Relaxed structures from a DFT study of CN adsorbed on W(110)

They can include metastable forms and reference structures, such as a clean host or a free molecule. Learned potentials proposed many of the starting structures, and made any amorphous part.

A slab (CNW64), relaxed in rev-vdW-DF2 with the first 32 atoms held:
66
Lattice="10.9878 0 0 -3.6626 10.3594 0 0 0 22.5" pbc="T T F"
W 0 0 6
W 2.747 0 6
W 5.494 0 6
W 8.241 0 6
W -0.916 2.59 6
W 1.831 2.59 6
W 4.578 2.59 6
W 7.325 2.59 6
W -1.831 5.18 6
W 0.916 5.18 6
W 3.663 5.18 6
W 6.41 5.18 6
W -2.747 7.769 6
W 0 7.769 6
W 2.747 7.769 6
W 5.494 7.769 6
W 0.916 1.295 8.243
W 3.663 1.295 8.243
W 6.41 1.295 8.243
W 9.156 1.295 8.243
W 0 3.885 8.243
W 2.747 3.885 8.243
W 5.494 3.885 8.243
W 8.241 3.885 8.243
W -0.916 6.475 8.243
W 1.831 6.475 8.243
W 4.578 6.475 8.243
W 7.325 6.475 8.243
W -1.831 9.064 8.243
W 0.916 9.064 8.243
W 3.663 9.064 8.243
W 6.41 9.064 8.243
W 5.49 0.004 10.491
W 8.241 0 10.495
W 1.826 2.59 10.505
W 4.569 2.596 10.496
W 7.32 2.592 10.491
W 10.06 2.572 10.46
W -1.824 5.173 10.505
W 0.918 5.178 10.493
W 3.66 5.185 10.505
W 6.412 5.18 10.485
W -2.739 7.764 10.49
W 0.008 7.764 10.505
W 2.76 7.787 10.46
W 5.5 7.767 10.489
W -3.658 10.354 10.489
W -0.915 10.357 10.485
W 0.921 1.263 12.649
W 9.162 1.301 12.645
W 4.61 6.48 12.649
W 3.659 9.057 12.645
W 3.66 1.287 12.668
W 6.415 1.291 12.661
W -0.037 3.822 12.653
W 5.5 3.89 12.668
W 8.204 3.874 12.653
W -0.947 6.497 12.725
W 1.878 6.53 12.653
W 7.33 6.468 12.663
W -1.823 9.062 12.663
W 0.913 9.103 12.653
W 6.41 9.064 12.656
W 2.79 3.855 12.76
C 1.448 4.803 13.99
N 0.372 5.564 14.024

A slab (CNW64), relaxed in rev-vdW-DF2 with the first 32 atoms held:
66
Lattice="10.9878 0 0 -3.6626 10.3594 0 0 0 22.5" pbc="T T F"
W 0 0 6
W 2.747 0 6
W 5.494 0 6
W 8.241 0 6
W -0.916 2.59 6
W 1.831 2.59 6
W 4.578 2.59 6
W 7.325 2.59 6
W -1.831 5.18 6
W 0.916 5.18 6
W 3.663 5.18 6
W 6.41 5.18 6
W -2.747 7.769 6
W 0 7.769 6
W 2.747 7.769 6
W 5.494 7.769 6
W 0.916 1.295 8.243
W 3.663 1.295 8.243
W 6.41 1.295 8.243
W 9.156 1.295 8.243
W 0 3.885 8.243
W 2.747 3.885 8.243
W 5.494 3.885 8.243
W 8.241 3.885 8.243
W -0.916 6.475 8.243
W 1.831 6.475 8.243
W 4.578 6.475 8.243
W 7.325 6.475 8.243
W -1.831 9.064 8.243
W 0.916 9.064 8.243
W 3.663 9.064 8.243
W 6.41 9.064 8.243
W 0.022 0.019 10.45
W 2.752 0.001 10.483
W 1.833 2.594 10.492
W 4.581 2.586 10.487
W 7.322 2.587 10.488
W 10.067 2.595 10.495
W 0.913 5.184 10.498
W 3.664 5.165 10.478
W 6.403 5.182 10.492
W 9.151 5.182 10.49
W -0.003 7.771 10.482
W 2.752 7.765 10.505
W 5.489 7.77 10.492
W 8.235 7.778 10.495
W 1.837 10.354 10.489
W 4.593 10.355 10.502
W 0.906 1.281 12.638
W 9.149 1.311 12.649
W 2.749 3.877 12.648
W 3.663 1.292 12.652
W 6.408 1.279 12.654
W 0 3.875 12.659
W 5.486 3.893 12.656
W 8.232 3.892 12.66
W 4.588 6.429 12.705
W 7.353 6.449 12.664
W -0.927 6.473 12.659
W 1.797 6.468 12.653
W -1.831 9.053 12.659
W 0.876 9.057 12.656
W 3.58 9.076 12.714
W 6.43 9.071 12.708
C 5.199 8.234 14.07
N 4.09 7.717 14.442
